Relaxed point defects in MgAl6O10 (Cm)

Each is one defect in a periodic cell, named by the atoms that it adds and removes. Nearby atoms may have rearranged, and its site needn't be the most stable one. Unless it was free, the lattice is the bulk crystal's, which may come from another functional.

Mg in place of one O atom (Al72Mg13O119, charge -3, atomic moments summing to 0.4 μB), loosely relaxed in r2SCAN:
204
Lattice="9.7719 0 0.0044 4.886 8.5015 0.0022 -3.3995 0 22.871" pbc="T T T"
Mg 0.009 0.001 0.018
Mg 4.895 2.836 0.023
Mg 9.781 5.668 0.025
O 1.809 0.001 0.701
O 4 1.269 0.7
O 8.884 1.563 0.71
O 6.693 2.836 0.71
O 8.888 4.101 0.708
O 4.002 4.402 0.706
O 11.579 5.668 0.712
O 3.998 6.94 0.708
O 8.886 7.235 0.703
O 6.525 0.001 0.803
O 1.644 2.833 0.798
O 6.53 5.671 0.8
Al 4.893 0.001 1.786
Al 2.457 1.415 1.784
Al 7.336 1.418 1.792
Al 9.785 2.832 1.791
Al 2.456 4.249 1.787
Al 7.343 4.254 1.788
Al 4.899 5.673 1.789
Al 7.343 7.089 1.786
Al 12.222 7.085 1.794
O 3.267 0.001 2.783
O 8.152 2.834 2.787
O 3.266 5.67 2.785
O 7.964 0.001 2.899
O 5.788 1.266 2.894
O 0.916 1.564 2.887
O 3.104 2.831 2.886
O 10.691 4.088 2.897
O 5.805 4.417 2.894
O 7.99 5.674 2.888
O 5.803 6.94 2.888
O 10.674 7.238 2.897
Mg 0.002 0.001 3.529
Mg 4.908 2.848 3.544
Mg 9.793 5.657 3.548
Al 6.497 0.001 4.127
Al 1.656 2.817 4.119
Al 6.543 5.688 4.12
Mg 3.268 0.002 4.741
Mg 8.143 2.838 4.731
Mg 3.258 5.667 4.729
O 2.373 1.572 5.344
O 9.969 2.8 5.336
O 2.381 4.066 5.341
O 7.269 4.44 5.343
O 5.084 5.706 5.332
O 7.26 6.935 5.345
O -0.086 0.002 5.443
O 5.067 0.002 5.361
O 7.212 1.267 5.353
O 12.097 7.237 5.356
O 4.951 2.908 5.458
O 9.836 5.599 5.463
Al 8.089 0.002 6.44
Al 0.813 1.399 6.435
Al 10.622 4.196 6.449
Al 5.737 4.31 6.446
Al 5.7 7.107 6.436
Al 5.684 1.448 6.47
Al 3.303 2.837 6.485
Al 8.188 5.669 6.488
Al 10.569 7.059 6.474
O 1.245 0.002 7.473
O 6.482 0.002 7.484
O 8.89 1.35 7.53
O 4.287 1.769 7.531
O 1.651 2.787 7.464
O 6.522 2.938 7.542
O 9.043 4.226 7.491
O 4.157 4.282 7.485
O 11.406 5.568 7.546
O 6.536 5.718 7.464
O 9.17 6.74 7.536
O 4.003 7.155 7.528
Al 8.179 2.859 8.283
Al 3.293 5.645 8.281
Al -0.121 0 8.752
Al 5.086 2.997 8.852
Al 9.97 5.507 8.857
Al 8.064 8.491 9.031
Al 6.117 0 9.315
Al 1.782 2.465 9.351
Al 6.669 6.043 9.351
O 10.522 3.998 9.799
O 5.637 4.506 9.792
O 0.396 1.318 9.902
O 5.706 1.631 9.872
O 3.5 3.055 9.869
O 8.388 5.449 9.879
O 10.588 6.872 9.877
O 5.281 7.182 9.907
O 12.851 8.5 9.91
O 8.151 2.835 10.012
O 3.264 5.666 10.01
Al 4.154 1.447 10.918
Al 9.04 7.05 10.932
Mg 1.551 0.001 10.988
Al 8.678 1.407 10.99
Al 8.977 4.181 11.015
Al 4.091 4.317 11.01
Al 3.792 7.092 10.988
O 4.679 2.838 12.134
O 9.568 5.658 12.14
O 4.664 8.5 12.11
O -0.19 2.823 12.198
O 4.697 5.674 12.2
O 2.365 1.361 12.299
O 7.366 1.416 12.286
O 7.391 4.247 12.254
O 2.505 4.25 12.252
O 2.481 7.081 12.284
O 7.257 7.134 12.294
O 9.662 8.497 12.325
Al 1.556 2.866 12.704
Al 6.443 5.632 12.707
Al 11.361 8.499 12.775
Al 7.945 2.851 13.236
Al 3.06 5.647 13.234
Al 8.028 8.5 13.267
Al 4.729 2.833 13.862
Al 9.616 5.663 13.868
Al 4.735 8.5 13.873
O 3.886 1.302 14.512
O -0.996 1.533 14.503
O 6.492 2.831 14.48
O 8.775 4.125 14.512
O 3.889 4.372 14.509
O 1.608 5.666 14.479
O 3.89 6.964 14.505
O 8.771 7.195 14.514
O 6.494 8.498 14.496
O 1.499 2.846 14.557
O 6.386 5.653 14.558
O 11.296 8.499 14.601
Al -0.092 2.835 15.648
Al 4.794 5.663 15.65
Al 2.296 1.447 15.652
Al 7.195 1.384 15.674
Al 2.298 4.218 15.658
Al 7.184 4.28 15.66
Al 2.309 7.114 15.672
Al 7.182 7.051 15.655
Al 9.684 8.5 15.674
O 0.693 1.425 16.536
O 5.58 1.413 16.545
O 3.125 2.832 16.531
O 0.691 4.245 16.538
O 5.577 4.254 16.541
O 8.011 5.666 16.533
O 5.579 7.073 16.539
O 10.466 7.085 16.547
O 3.136 8.5 16.548
O 8.009 2.833 16.631
O 3.124 5.665 16.629
O 8.013 8.5 16.633
Al 4.759 2.835 17.174
Al 9.645 5.664 17.176
Al 4.773 8.5 17.175
Al 3.126 0 18.469
Al 8.012 2.834 18.471
Al 3.126 5.667 18.469
O -0.124 0 18.955
O 4.757 2.834 18.958
O 9.642 5.667 18.961
O 4.757 0 19.068
O 2.314 1.419 19.065
O 7.199 1.416 19.066
O -0.129 2.834 19.066
O 2.313 4.249 19.065
O 7.199 4.252 19.068
O 4.757 5.667 19.069
O 2.313 7.085 19.064
O 7.2 7.082 19.067
Al -1.787 0 19.977
Al 0.699 1.442 19.982
Al 5.584 1.392 19.985
Al 3.098 2.834 19.983
Al 0.698 4.226 19.983
Al 5.584 4.276 19.985
Al 7.984 5.667 19.985
Al 5.585 7.059 19.984
Al 10.47 7.109 19.987
O 6.383 0 20.982
O 1.497 2.834 20.981
O 6.383 5.668 20.983
O 1.301 0 21.127
O -0.845 1.241 21.127
O 4.041 1.593 21.133
O 6.185 2.833 21.132
O 4.041 4.075 21.133
O 8.927 4.427 21.136
O 1.299 5.668 21.13
O 8.927 6.909 21.135
O 4.041 7.261 21.129
Mg 3.131 0.001 21.706
Mg 8.017 2.833 21.706
Mg 3.131 5.669 21.703
Al -0.13 0.001 22.317
Al 4.756 2.834 22.324
Al 9.641 5.669 22.326

Al in place of one O atom (Al73Mg12O119, charge +1), loosely relaxed in r2SCAN:
204
Lattice="9.7719 0 0.0044 4.886 8.5015 0.0022 -3.3995 0 22.871" pbc="T T T"
Mg 9.769 5.672 0.003
O 1.789 0.005 0.718
O 3.988 1.279 0.717
O 8.875 1.561 0.722
O 6.676 2.838 0.717
O 8.876 4.111 0.718
O 3.991 4.398 0.718
O 11.562 5.672 0.718
O 3.99 6.948 0.719
O 8.875 7.231 0.72
O 6.511 0.004 0.824
O 1.629 2.839 0.822
O 6.516 5.673 0.823
Al 4.876 0.004 1.771
Al 2.441 1.419 1.77
Al 7.323 1.424 1.771
Al 9.765 2.839 1.773
Al 2.441 4.259 1.767
Al 7.328 4.253 1.769
Al 4.881 5.673 1.77
Al 7.328 7.092 1.773
Al 12.209 7.086 1.773
O 3.249 0.005 2.783
O 8.135 2.838 2.78
O 3.25 5.673 2.778
O 7.947 0.003 2.929
O 5.777 1.268 2.928
O 0.896 1.581 2.925
O 3.075 2.843 2.928
O 10.668 4.103 2.931
O 5.786 4.412 2.928
O 7.964 5.67 2.931
O 5.783 6.932 2.928
O 10.662 7.242 2.931
Mg -0.014 0.006 3.485
Mg 4.883 2.844 3.513
Mg 9.767 5.672 3.529
Al 6.492 0.004 4.088
Al 1.619 2.844 4.083
Al 6.509 5.67 4.087
Mg 3.235 0.006 4.679
Mg 8.11 2.849 4.671
Mg 3.224 5.674 4.669
O 5.041 0.012 5.39
O 7.212 1.279 5.396
O 2.333 1.583 5.379
O 9.916 2.844 5.389
O 2.333 4.105 5.397
O 7.225 4.42 5.408
O 5.03 5.672 5.388
O 7.214 6.934 5.381
O 12.087 7.236 5.405
O -0.086 0.007 5.469
O 4.893 2.872 5.506
O 9.767 5.663 5.53
Al 8.085 0.005 6.425
Al 0.775 1.426 6.388
Al 5.679 1.428 6.427
Al 3.239 2.842 6.436
Al 10.565 4.242 6.446
Al 5.685 4.278 6.445
Al 5.655 7.084 6.387
Al 8.118 5.694 6.459
Al 10.544 7.106 6.453
O 6.248 8.488 7.437
O 6.506 0.009 7.543
O 4.161 1.585 7.509
O 1.594 2.836 7.525
O 6.479 5.68 7.547
O 8.957 1.34 7.576
O 6.434 2.856 7.598
O 4.087 4.182 7.554
O 8.971 4.341 7.561
O 11.308 5.665 7.605
O 9.001 6.975 7.552
O 4.063 7.17 7.573
Al 8.15 2.856 8.235
Al 3.256 5.656 8.232
Al 3.131 0.102 8.282
Al 4.883 8.5 8.747
Al 4.94 2.822 8.847
Al 9.828 5.666 8.856
Al 1.61 2.78 9.351
Al 6.476 5.652 9.368
Al 11.324 8.491 9.362
O 5.484 1.379 9.841
O 5.535 4.241 9.837
O 10.423 4.215 9.822
O 0.699 1.293 9.948
O 3.34 2.839 9.936
O 8.21 5.657 9.918
O 10.391 7.094 9.851
O 5.647 7.195 9.92
O 13.093 8.489 9.896
O 8.255 2.801 9.962
O 3.399 5.696 9.958
Al 6.768 8.484 10.886
Al 4.166 1.354 11.147
Al 8.86 1.433 11.058
Al 4.032 4.228 11.064
Al 8.918 4.257 11.058
Al 3.98 7.059 11.061
Al 9.054 7.135 11.146
O 4.859 8.491 12.046
O -0.137 2.836 12.133
O 4.748 5.65 12.136
O 2.384 1.338 12.186
O 7.453 1.396 12.22
O 4.675 2.8 12.161
O 7.402 4.231 12.196
O 2.516 4.258 12.193
O 9.557 5.687 12.155
O 2.568 7.091 12.219
O 7.231 7.145 12.24
O 4.873 -0.001 12.346
Al 1.585 2.875 12.736
Al 6.465 5.605 12.756
Al 11.474 8.495 12.822
Al 7.965 2.836 13.257
Al 3.079 5.651 13.255
Al 8.031 8.488 13.342
Al 4.755 2.829 13.928
Al 9.64 5.655 13.924
Al 4.789 8.492 13.89
O -0.962 1.525 14.445
O 6.517 2.819 14.438
O 1.629 5.668 14.433
O 3.925 6.961 14.448
O 1.642 0.001 14.458
O 3.891 1.293 14.475
O 1.531 2.838 14.531
O 8.793 4.109 14.461
O 3.907 4.378 14.46
O 6.414 5.643 14.548
O 8.781 7.191 14.481
O 11.332 8.494 14.601
Al 2.322 1.445 15.689
Al 7.221 1.377 15.699
Al -0.074 2.827 15.658
Al 2.325 4.221 15.674
Al 7.21 4.266 15.681
Al 4.811 5.661 15.666
Al 7.21 7.042 15.697
Al 2.336 7.111 15.696
Al 9.707 8.494 15.709
O 0.708 1.412 16.502
O 5.593 1.424 16.513
O 3.161 2.835 16.498
O 5.591 4.236 16.5
O 0.706 4.251 16.491
O 8.049 5.652 16.505
O 5.593 7.08 16.505
O 10.481 7.065 16.517
O 3.174 8.495 16.521
O 8.032 2.825 16.608
O 3.145 5.664 16.606
O 8.032 8.496 16.62
Al 4.78 2.834 17.198
Al 9.67 5.653 17.199
Al 4.796 8.498 17.196
Al 8.02 2.832 18.492
Al 3.134 5.667 18.49
Al 8.02 8.5 18.501
O -0.119 0 18.955
O 4.774 0 19.046
O 2.313 1.424 19.043
O 7.198 1.41 19.044
O -0.113 2.835 19.044
O 4.761 2.835 18.957
O 2.311 4.243 19.04
O 7.198 4.256 19.044
O 4.773 5.667 19.046
O 9.648 5.665 18.959
O 2.313 7.09 19.042
O 7.198 7.075 19.045
Al -1.786 0 19.972
Al 0.702 1.443 19.982
Al 5.589 1.392 19.984
Al 3.099 2.835 19.978
Al 0.702 4.225 19.983
Al 5.588 4.277 19.984
Al 7.985 5.666 19.979
Al 5.588 7.059 19.985
Al 10.475 7.11 19.985
O 6.386 0 20.968
O 1.5 2.834 20.967
O 6.386 5.667 20.97
O 1.302 0.001 21.131
O -0.847 1.246 21.126
O 4.039 1.589 21.13
O 6.187 2.834 21.133
O 4.038 4.08 21.129
O 8.925 4.424 21.132
O 1.302 5.668 21.13
O 8.925 6.914 21.13
O 4.039 7.258 21.129
Mg 3.128 0.001 21.707
Mg 8.014 2.835 21.708
Mg 3.129 5.67 21.705
Al -0.137 0.003 22.304
Al 4.749 2.835 22.306
Al 9.636 5.67 22.308
Mg 6.371 0.004 22.871
Mg 1.484 2.837 22.871

Al in place of one O atom (Al73Mg12O119, charge +3), loosely relaxed in r2SCAN:
204
Lattice="9.7719 0 0.0044 4.886 8.5015 0.0022 -3.3995 0 22.871" pbc="T T T"
O 1.798 0 0.723
O 4.002 1.276 0.721
O 8.888 1.558 0.724
O 6.685 2.835 0.723
O 8.889 4.11 0.724
O 4.003 4.393 0.721
O 11.571 5.668 0.725
O 4.002 6.944 0.722
O 8.888 7.227 0.723
O 6.527 0.001 0.838
O 1.641 2.835 0.837
O 6.527 5.668 0.84
Al 4.889 0 1.769
Al 2.455 1.413 1.769
Al 7.339 1.422 1.77
Al 9.775 2.834 1.772
Al 7.34 4.246 1.77
Al 2.455 4.256 1.767
Al 4.89 5.668 1.77
Al 7.341 7.09 1.772
Al 12.225 7.08 1.772
O 3.264 0 2.787
O 8.149 2.834 2.785
O 3.263 5.668 2.783
O 5.795 1.262 2.949
O 7.972 0 2.954
O 0.91 1.575 2.95
O 3.089 2.836 2.95
O 10.682 4.096 2.957
O 5.796 4.406 2.954
O 7.975 5.666 2.952
O 5.796 6.927 2.953
O 10.681 7.24 2.951
Mg 0.011 0.001 3.502
Mg 4.897 2.833 3.513
Mg 9.783 5.669 3.515
Al 6.514 0 4.081
Al 1.636 2.835 4.083
Al 6.523 5.667 4.085
Mg 3.258 0 4.671
Mg 8.137 2.84 4.663
Mg 3.251 5.662 4.661
O 5.06 0 5.424
O 7.242 1.273 5.43
O 2.36 1.569 5.42
O 9.936 2.833 5.434
O 2.357 4.098 5.435
O 7.243 4.404 5.437
O 5.05 5.669 5.431
O 7.246 6.934 5.423
O 12.127 7.229 5.432
O 0.003 0 5.548
O 4.895 2.831 5.555
O 9.781 5.672 5.557
Al 8.124 0.001 6.423
Al 0.828 1.427 6.427
Al 5.692 1.402 6.446
Al 10.585 4.241 6.442
Al 5.699 4.262 6.439
Al 5.715 7.075 6.43
Al 10.578 7.1 6.449
Al 3.25 2.822 6.453
Al 8.136 5.68 6.456
O 1.518 0.001 7.605
O 6.524 0 7.568
O 9.002 1.327 7.6
O 4.112 1.507 7.604
O 1.62 2.826 7.577
O 6.435 2.834 7.62
O 4.108 4.152 7.584
O 8.993 4.35 7.587
O 6.507 5.676 7.58
O 11.321 5.668 7.624
O 8.998 6.995 7.606
O 4.116 7.176 7.597
Al 8.165 2.848 8.211
Al 3.281 5.654 8.209
Al 3.268 0.001 8.36
Al -0.012 0 8.744
Al 4.957 2.845 8.84
Al 9.843 5.658 8.842
Al 6.439 0 9.37
Al 1.584 2.861 9.382
Al 6.469 5.642 9.384
O 8.207 0 9.904
O 0.746 1.301 9.916
O 5.481 1.396 9.852
O 3.33 2.832 9.932
O 8.268 2.803 9.942
O 5.531 4.242 9.86
O 10.416 4.259 9.862
O 3.385 5.699 9.94
O 8.215 5.67 9.935
O 10.368 7.106 9.855
O 5.634 7.202 9.917
Al 1.609 0 11.003
Al 8.812 1.449 11.048
Al 3.927 7.054 11.046
Al 4.166 1.513 11.123
Al 8.923 4.232 11.066
Al 4.038 4.272 11.064
Al 9.053 6.988 11.125
O -0.018 0 12.029
O 4.736 0 12.116
O 2.448 1.31 12.064
O -0.125 2.804 12.104
O 4.761 5.7 12.108
O 7.336 7.193 12.067
O 7.405 1.399 12.189
O 4.689 2.858 12.172
O 7.403 4.239 12.167
O 2.518 4.264 12.165
O 9.575 5.645 12.176
O 2.519 7.103 12.186
Al 1.6 2.873 12.719
Al 6.486 5.63 12.722
Al 6.503 0.001 12.762
Al 3.162 0.002 13.333
Al 7.941 2.836 13.257
Al 3.055 5.667 13.255
Al -0.13 0.001 13.928
Al 4.751 2.866 13.957
Al 9.637 5.636 13.96
O 1.637 0.001 14.371
O 3.894 1.303 14.413
O -0.989 1.533 14.409
O 6.508 2.833 14.42
O 8.783 4.095 14.437
O 3.898 4.407 14.435
O 1.622 5.67 14.418
O 3.897 6.97 14.411
O 8.779 7.2 14.415
O 6.389 0.001 14.532
O 1.537 2.825 14.493
O 6.423 5.679 14.496
Al 4.813 0.001 15.703
Al 7.204 1.391 15.684
Al 2.32 1.455 15.681
Al -0.088 2.828 15.651
Al 2.325 4.233 15.675
Al 7.211 4.27 15.677
Al 4.798 5.675 15.653
Al 7.206 7.048 15.684
Al 2.318 7.112 15.682
O -1.723 0.001 16.464
O 0.695 1.398 16.45
O 5.578 1.439 16.476
O 3.175 2.841 16.456
O 5.582 4.246 16.458
O 0.697 4.257 16.455
O 8.061 5.663 16.458
O 5.581 7.105 16.452
O 10.464 7.064 16.479
O 3.137 0.001 16.575
O 8.026 2.827 16.59
O 3.14 5.676 16.587
Al -0.11 0.001 17.19
Al 4.782 2.848 17.2
Al 9.668 5.655 17.202
Al 3.133 0.001 18.501
Al 8.021 2.833 18.501
Al 3.135 5.67 18.498
O -0.121 0.001 18.94
O 4.764 2.839 18.947
O 9.65 5.665 18.949
O 4.78 0.001 19.021
O 2.311 1.432 19.014
O 7.197 1.404 19.022
O -0.105 2.834 19.02
O 2.312 4.239 19.018
O 7.197 4.264 19.019
O 4.78 5.668 19.023
O 2.311 7.099 19.021
O 7.197 7.07 19.016
Al -1.786 0.001 19.971
Al 0.706 1.445 19.975
Al 5.592 1.391 19.978
Al 3.101 2.836 19.972
Al 0.705 4.223 19.978
Al 5.592 4.28 19.98
Al 7.987 5.667 19.975
Al 5.591 7.058 19.977
Al 10.478 7.112 19.981
O 6.387 0.001 20.96
O 1.504 2.834 20.957
O 6.39 5.669 20.959
O 1.31 0.001 21.118
O -0.843 1.246 21.119
O 4.042 1.588 21.119
O 6.195 2.835 21.123
O 4.042 4.082 21.122
O 8.927 4.421 21.124
O 1.309 5.668 21.121
O 8.928 6.914 21.122
O 4.043 7.256 21.12
Mg 3.135 0.001 21.714
Mg 8.019 2.834 21.716
Mg 3.134 5.669 21.714
Al -0.129 0.001 22.297
Al 4.757 2.834 22.3
Al 9.643 5.668 22.302
Mg -3.391 0 22.861
Mg 1.494 2.834 22.863
Mg 6.38 5.668 22.865

Al in place of one O atom (Al73Mg12O119, charge -1), loosely relaxed in r2SCAN:
204
Lattice="9.7719 0 0.0044 4.886 8.5015 0.0022 -3.3995 0 22.871" pbc="T T T"
Mg 0.004 -0.001 0.006
Mg 4.889 2.833 0.012
Mg 9.774 5.667 0.014
O 3.995 1.27 0.715
O 8.881 1.559 0.721
O 6.685 2.833 0.719
O 8.884 4.102 0.719
O 3.997 4.398 0.716
O 11.571 5.667 0.721
O 3.995 6.941 0.719
O 8.881 7.23 0.717
O 6.684 8.5 0.72
O 6.519 -0.001 0.819
O 1.638 2.835 0.816
O 6.524 5.665 0.818
Al 2.451 1.415 1.78
Al 7.33 1.418 1.783
Al 9.777 2.833 1.785
Al 7.336 4.248 1.782
Al 2.451 4.252 1.78
Al 4.891 5.667 1.783
Al 7.337 7.084 1.783
Al 12.216 7.082 1.786
Al 9.773 8.501 1.784
O 8.146 2.831 2.789
O 3.26 5.668 2.787
O 8.147 8.5 2.789
O 5.787 1.265 2.92
O 0.908 1.573 2.912
O 3.094 2.836 2.914
O 10.683 4.097 2.926
O 5.796 4.402 2.923
O 7.98 5.663 2.916
O 5.794 6.926 2.915
O 10.673 7.234 2.922
O 12.847 8.501 2.924
Mg 4.887 8.5 3.508
Mg 4.895 2.836 3.557
Mg 9.781 5.663 3.557
Al 1.643 2.833 4.103
Al 6.529 5.665 4.105
Al 11.391 8.5 4.112
Mg 8.128 2.836 4.7
Mg 3.242 5.661 4.698
Mg 8.147 8.5 4.708
O 2.349 1.571 5.344
O 7.236 6.927 5.347
O 7.219 1.269 5.391
O 9.942 2.829 5.366
O 2.368 4.079 5.386
O 7.253 4.418 5.388
O 5.056 5.668 5.364
O 12.106 7.229 5.393
O 9.96 8.498 5.36
O 4.918 2.853 5.529
O 9.806 5.643 5.528
O 4.805 8.5 5.462
Al 0.797 1.418 6.399
Al 5.683 7.08 6.401
Al 12.989 8.5 6.438
Al 5.675 1.402 6.468
Al 3.266 2.792 6.484
Al 10.605 4.216 6.46
Al 5.718 4.281 6.458
Al 8.153 5.704 6.483
Al 10.563 7.093 6.468
O 6.251 8.5 7.411
O 4.144 1.481 7.502
O 1.629 2.802 7.49
O 4.138 4.184 7.541
O 9.023 4.314 7.543
O 6.516 5.696 7.491
O 9.036 7.007 7.504
O 11.407 8.5 7.526
O 8.953 1.339 7.565
O 6.47 2.866 7.599
O 11.357 5.631 7.601
O 4.069 7.16 7.564
Al 8.192 2.865 8.278
Al 3.306 5.634 8.277
Al 7.975 8.496 8.395
Al -0.045 0 8.782
Al 5.093 2.98 8.924
Al 9.972 5.527 8.922
Al 6.414 -0.001 9.343
Al 1.786 2.53 9.356
Al 6.672 5.973 9.354
O 5.558 1.448 9.815
O 10.538 4.04 9.817
O 5.658 4.467 9.814
O 10.443 7.055 9.818
O 3.499 3.034 9.887
O 8.381 5.477 9.894
O 13.008 8.499 9.908
O 0.562 1.27 9.989
O 8.215 2.776 10
O 3.333 5.729 9.999
O 5.457 7.235 9.994
Al 2.083 0.006 10.524
Al 4.135 1.419 11.031
Al 4.062 4.318 11.05
Al 9.023 7.086 11.034
Al 8.812 1.401 11.087
Al 8.948 4.187 11.05
Al 3.928 7.103 11.086
O -0.229 0.002 12.145
O 4.686 2.832 12.129
O 9.574 5.672 12.133
O 2.359 1.348 12.199
O 7.368 1.429 12.245
O -0.179 2.824 12.186
O 2.511 4.252 12.223
O 7.397 4.253 12.224
O 4.708 5.681 12.19
O 2.483 7.076 12.243
O 7.249 7.158 12.191
O 4.808 0.002 12.302
Al 1.565 2.861 12.711
Al 6.454 5.646 12.711
Al 6.514 0.001 12.791
Al 3.101 0.002 13.258
Al 7.926 2.85 13.253
Al 3.04 5.655 13.251
Al -0.152 0.002 13.903
Al 4.727 2.84 13.881
Al 9.613 5.664 13.884
O 1.61 0.001 14.46
O 3.868 1.302 14.468
O -1.009 1.542 14.487
O 1.499 2.844 14.536
O 6.481 2.839 14.46
O 8.767 4.127 14.486
O 3.881 4.378 14.484
O 1.595 5.666 14.459
O 6.386 5.662 14.537
O 3.877 6.963 14.489
O 8.753 7.202 14.469
O 6.41 0.001 14.593
Al -0.103 2.837 15.649
Al 4.789 0.002 15.665
Al 2.295 1.45 15.657
Al 7.191 1.389 15.687
Al 2.295 4.222 15.664
Al 7.181 4.283 15.666
Al 4.783 5.668 15.65
Al 2.305 7.116 15.686
Al 7.181 7.055 15.659
O -1.75 0.002 16.535
O 0.685 1.42 16.509
O 5.565 1.423 16.519
O 3.127 2.835 16.509
O 0.682 4.249 16.515
O 5.568 4.256 16.517
O 8.013 5.67 16.511
O 5.571 7.084 16.511
O 10.45 7.082 16.521
O 3.121 0.001 16.611
O 8.002 2.839 16.623
O 3.116 5.666 16.622
Al -0.117 0.002 17.181
Al 4.755 2.84 17.18
Al 9.64 5.665 17.183
Al 3.122 0.001 18.473
Al 8.007 2.835 18.481
Al 3.121 5.667 18.479
O -0.129 0.001 18.954
O 4.752 2.836 18.954
O 9.638 5.667 18.957
O 4.757 0 19.056
O 2.307 1.422 19.053
O 7.192 1.413 19.056
O -0.129 2.833 19.057
O 2.306 4.245 19.055
O 7.192 4.257 19.057
O 4.757 5.669 19.059
O 2.306 7.089 19.053
O 7.193 7.081 19.055
Al -1.793 0 19.976
Al 0.695 1.442 19.982
Al 5.579 1.392 19.982
Al 3.093 2.834 19.98
Al 0.693 4.225 19.982
Al 5.579 4.277 19.984
Al 7.979 5.669 19.983
Al 5.581 7.06 19.984
Al 10.465 7.11 19.985
O 6.378 0.001 20.975
O 1.493 2.834 20.975
O 6.379 5.668 20.978
O 1.296 0 21.132
O -0.851 1.242 21.132
O 4.035 1.591 21.134
O 6.182 2.833 21.134
O 4.035 4.076 21.135
O 8.921 4.426 21.137
O 1.296 5.669 21.132
O 8.922 6.91 21.136
O 4.035 7.26 21.133
Mg 3.126 0 21.704
Mg 8.012 2.834 21.706
Mg 3.125 5.668 21.704
Al -0.136 0 22.312
Al 4.751 2.832 22.315
Al 9.637 5.668 22.317
